Relaxed structures from a DFT study of these cases:
- Os (P63/mmc)
- pseudomorphic Os on Mg(0001)

They can include metastable forms and reference structures, such as a clean host or a free molecule. Learned potentials proposed many of the starting structures, and made any amorphous part.

Whole layers (Mg8Os, net moment 1.1 μB), relaxed in r2SCAN+rVV10 with the first 2 atoms held:
9
Lattice="3.1768 0 0 1.5884 2.7512 0 0 0 40" pbc="T T F"
Mg 0 0 2
Mg 3.177 1.834 4.57
Mg 0 0 7.132
Mg 3.177 1.834 9.692
Mg 0 0 12.252
Mg 3.177 1.834 14.809
Mg 0 0 17.384
Mg 3.177 1.834 20.056
Os 0 0 22.012

Whole layers (Mg8Os, net moment 1.1 μB), relaxed in r2SCAN+rVV10 with the first 2 atoms held:
9
Lattice="3.1768 0 0 1.5884 2.7512 0 0 0 40" pbc="T T F"
Mg 0 0 2
Mg 3.177 1.834 4.57
Mg 3.177 0.001 7.133
Mg 3.177 1.836 9.693
Mg 3.177 0.002 12.254
Mg 3.177 1.837 14.81
Mg 3.177 0.004 17.381
Mg 3.177 1.838 20.085
Os 1.588 0.921 22.05

Whole layers (Mg8Os, net moment 0.9 μB), relaxed in PBEsol with the first 2 atoms held:
9
Lattice="3.1762 0 0 1.5881 2.7507 0 0 0 39.9924" pbc="T T F"
Mg 0 0 2
Mg 3.176 1.834 4.569
Mg 0 0 7.136
Mg 3.176 1.834 9.698
Mg 0 0 12.263
Mg 3.176 1.834 14.819
Mg 0 0 17.394
Mg 3.176 1.834 20.067
Os 0 0 22.002

Whole layers (Mg8Os, net moment 0.9 μB), relaxed in rev-vdW-DF2 with the first 2 atoms held:
9
Lattice="3.1893 0 0 1.5946 2.762 0 0 0 40.1572" pbc="T T F"
Mg 0 0 2.008
Mg 3.189 1.841 4.588
Mg 0 0 7.167
Mg 3.189 1.841 9.742
Mg 0 0 12.318
Mg 3.189 1.841 14.884
Mg 0 0 17.471
Mg 3.189 1.841 20.146
Os 0 0 22.09

Whole layers (Mg8Os, net moment 1 μB), relaxed in RPBE with the first 2 atoms held:
9
Lattice="3.2301 0 0 1.6151 2.7973 0 0 0 40.6712" pbc="T T F"
Mg 0 0 2.034
Mg 3.23 1.865 4.647
Mg 0 0 7.258
Mg 3.23 1.865 9.865
Mg 0 0 12.473
Mg 3.23 1.865 15.072
Mg 0 0 17.691
Mg 3.23 1.865 20.407
Os 0 0 22.379

Whole layers (Mg8Os2, net moment 0.6 μB), relaxed in r2SCAN+rVV10 with the first 2 atoms held:
10
Lattice="3.1768 0 0 1.5884 2.7512 0 0 0 40" pbc="T T F"
Mg 0 0 2
Mg 3.177 1.834 4.57
Mg 0 0 7.132
Mg 3.177 1.834 9.687
Mg 0 0 12.245
Mg 3.177 1.834 14.798
Mg 0 0 17.365
Mg 3.177 1.834 19.969
Os 0 0 22.1
Os 1.588 0.917 23.881

Whole layers (Mg8Os2, net moment 0.7 μB), relaxed in r2SCAN+rVV10 with the first 2 atoms held:
10
Lattice="3.1768 0 0 1.5884 2.7512 0 0 0 40" pbc="T T F"
Mg 0 0 2
Mg 3.177 1.834 4.57
Mg 0 0 7.131
Mg 3.177 1.834 9.687
Mg 0 0 12.244
Mg 3.177 1.834 14.797
Mg 0 0 17.364
Mg 3.177 1.834 19.98
Os 0 0 22.087
Os 3.177 1.834 23.868

Whole layers (Mg8Os2), relaxed in PBEsol with the first 2 atoms held:
10
Lattice="3.1762 0 0 1.5881 2.7507 0 0 0 39.9924" pbc="T T F"
Mg 0 0 2
Mg 3.176 1.834 4.569
Mg 0 0 7.138
Mg 3.176 1.834 9.698
Mg 0 0 12.264
Mg 3.176 1.834 14.821
Mg 0 0 17.392
Mg 3.176 1.834 20.01
Os 0 0 22.125
Os 3.176 1.834 23.898

Whole layers (Mg8Os2), relaxed in rev-vdW-DF2 with the first 2 atoms held:
10
Lattice="3.1893 0 0 1.5946 2.762 0 0 0 40.1572" pbc="T T F"
Mg 0 0 2.008
Mg 3.189 1.841 4.588
Mg 0 0 7.17
Mg 3.189 1.841 9.742
Mg 0 0 12.319
Mg 3.189 1.841 14.886
Mg 0 0 17.469
Mg 3.189 1.841 20.091
Os 0 0 22.209
Os 3.189 1.841 24.003

Whole layers (Mg8Os2), relaxed in RPBE with the first 2 atoms held:
10
Lattice="3.2301 0 0 1.6151 2.7973 0 0 0 40.6712" pbc="T T F"
Mg 0 0 2.034
Mg 3.23 1.865 4.647
Mg 0 0 7.259
Mg 3.23 1.865 9.863
Mg 0 0 12.47
Mg 3.231 1.865 15.069
Mg 0.001 0 17.682
Mg 3.231 1.865 20.345
Os 0.001 0 22.495
Os 3.231 1.865 24.276

Whole layers (Mg8Os3), relaxed in r2SCAN+rVV10 with the first 2 atoms held:
11
Lattice="3.1768 0 0 1.5884 2.7512 0 0 0 40" pbc="T T F"
Mg 0 0 2
Mg 3.177 1.834 4.57
Mg 0 0 7.132
Mg 3.177 1.835 9.689
Mg 3.177 0.001 12.245
Mg 3.177 1.835 14.799
Mg 0 0.001 17.364
Mg 3.177 1.834 20.01
Os 1.588 2.751 22.091
Os 3.177 1.834 23.982
Os 1.588 2.751 25.794

Whole layers (Mg8Os3, net moment 0.9 μB), relaxed in r2SCAN+rVV10 with the first 2 atoms held:
11
Lattice="3.1768 0 0 1.5884 2.7512 0 0 0 40" pbc="T T F"
Mg 0 0 2
Mg 3.177 1.834 4.57
Mg 1.588 2.749 7.13
Mg 3.177 1.83 9.686
Mg 1.588 2.744 12.243
Mg 3.177 1.826 14.797
Mg 1.588 2.748 17.363
Mg 3.177 1.842 19.982
Os 3.177 0.027 22.099
Os 3.177 1.613 23.921
Os 1.588 1.051 25.614

Whole layers (Mg8Os3), relaxed in PBEsol with the first 2 atoms held:
11
Lattice="3.1762 0 0 1.5881 2.7507 0 0 0 39.9924" pbc="T T F"
Mg 0 0 2
Mg 3.176 1.834 4.569
Mg 0 0 7.137
Mg 3.176 1.834 9.699
Mg 0 0 12.263
Mg 3.176 1.834 14.819
Mg 0 0 17.387
Mg 3.176 1.834 20.041
Os 0 0 22.124
Os 3.176 1.834 24.01
Os 0 0 25.814

Whole layers (Mg8Os3), relaxed in rev-vdW-DF2 with the first 2 atoms held:
11
Lattice="3.1893 0 0 1.5946 2.762 0 0 0 40.1572" pbc="T T F"
Mg 0 0 2.008
Mg 3.189 1.841 4.588
Mg 0 0 7.167
Mg 3.189 1.841 9.739
Mg 0 0 12.313
Mg 3.189 1.841 14.877
Mg 0 0 17.455
Mg 3.189 1.841 20.112
Os 0 0 22.198
Os 3.189 1.842 24.101
Os 0 0 25.919

Whole layers (Mg8Os3), relaxed in RPBE with the first 2 atoms held:
11
Lattice="3.2301 0 0 1.6151 2.7973 0 0 0 40.6712" pbc="T T F"
Mg 0 0 2.034
Mg 3.23 1.865 4.647
Mg 0 0 7.259
Mg 3.23 1.865 9.863
Mg 0 0 12.47
Mg 3.23 1.865 15.068
Mg 1.615 2.797 17.679
Mg 3.23 1.863 20.379
Os 1.615 2.796 22.495
Os 3.23 1.863 24.394
Os 1.615 2.796 26.21

Whole layers (Mg8Os, net moment 0.3 μB), relaxed in r2SCAN+rVV10 with the first 2 atoms held:
9
Lattice="3.1768 0 0 1.5884 2.7512 0 0 0 40" pbc="T T F"
Mg 0 0 2
Mg 3.177 1.834 4.57
Mg 0 0 7.128
Mg 3.177 1.834 9.685
Mg 0 0 12.239
Mg 3.177 1.834 14.801
Mg 0 0 17.409
Os 3.177 1.834 19.387
Mg 0 0 21.325

Whole layers (Mg8Os, net moment 0.4 μB), relaxed in r2SCAN+rVV10 with the first 2 atoms held:
9
Lattice="3.1768 0 0 1.5884 2.7512 0 0 0 40" pbc="T T F"
Mg 0 0 2
Mg 3.177 1.834 4.57
Mg 0 0 7.129
Mg 3.177 1.834 9.687
Mg 0 0 12.241
Mg 3.177 1.834 14.804
Mg 0 0 17.416
Os 3.177 1.834 19.384
Mg 1.588 0.917 21.325

Whole layers (Mg8Os), relaxed in PBEsol with the first 2 atoms held:
9
Lattice="3.1762 0 0 1.5881 2.7507 0 0 0 39.9924" pbc="T T F"
Mg 0 0 2
Mg 3.176 1.834 4.569
Mg 0 0 7.131
Mg 3.176 1.834 9.689
Mg 0 0 12.244
Mg 3.176 1.834 14.806
Mg 0 0 17.419
Os 3.176 1.834 19.387
Mg 1.588 0.917 21.331

Whole layers (Mg8Os), relaxed in rev-vdW-DF2 with the first 2 atoms held:
9
Lattice="3.1893 0 0 1.5946 2.762 0 0 0 40.1572" pbc="T T F"
Mg 0 0 2.008
Mg 3.189 1.841 4.588
Mg 0 0 7.162
Mg 3.189 1.841 9.731
Mg 0 0 12.296
Mg 3.189 1.841 14.867
Mg 0 0 17.481
Os 3.189 1.841 19.454
Mg 1.595 0.921 21.408

Whole layers (Mg8Os, net moment 0.2 μB), relaxed in RPBE with the first 2 atoms held:
9
Lattice="3.2301 0 0 1.6151 2.7973 0 0 0 40.6712" pbc="T T F"
Mg 0 0 2.034
Mg 3.23 1.865 4.647
Mg 0 0 7.255
Mg 3.23 1.865 9.857
Mg 0 0 12.456
Mg 3.23 1.865 15.061
Mg 0 0 17.72
Os 3.23 1.865 19.719
Mg 1.615 0.932 21.693
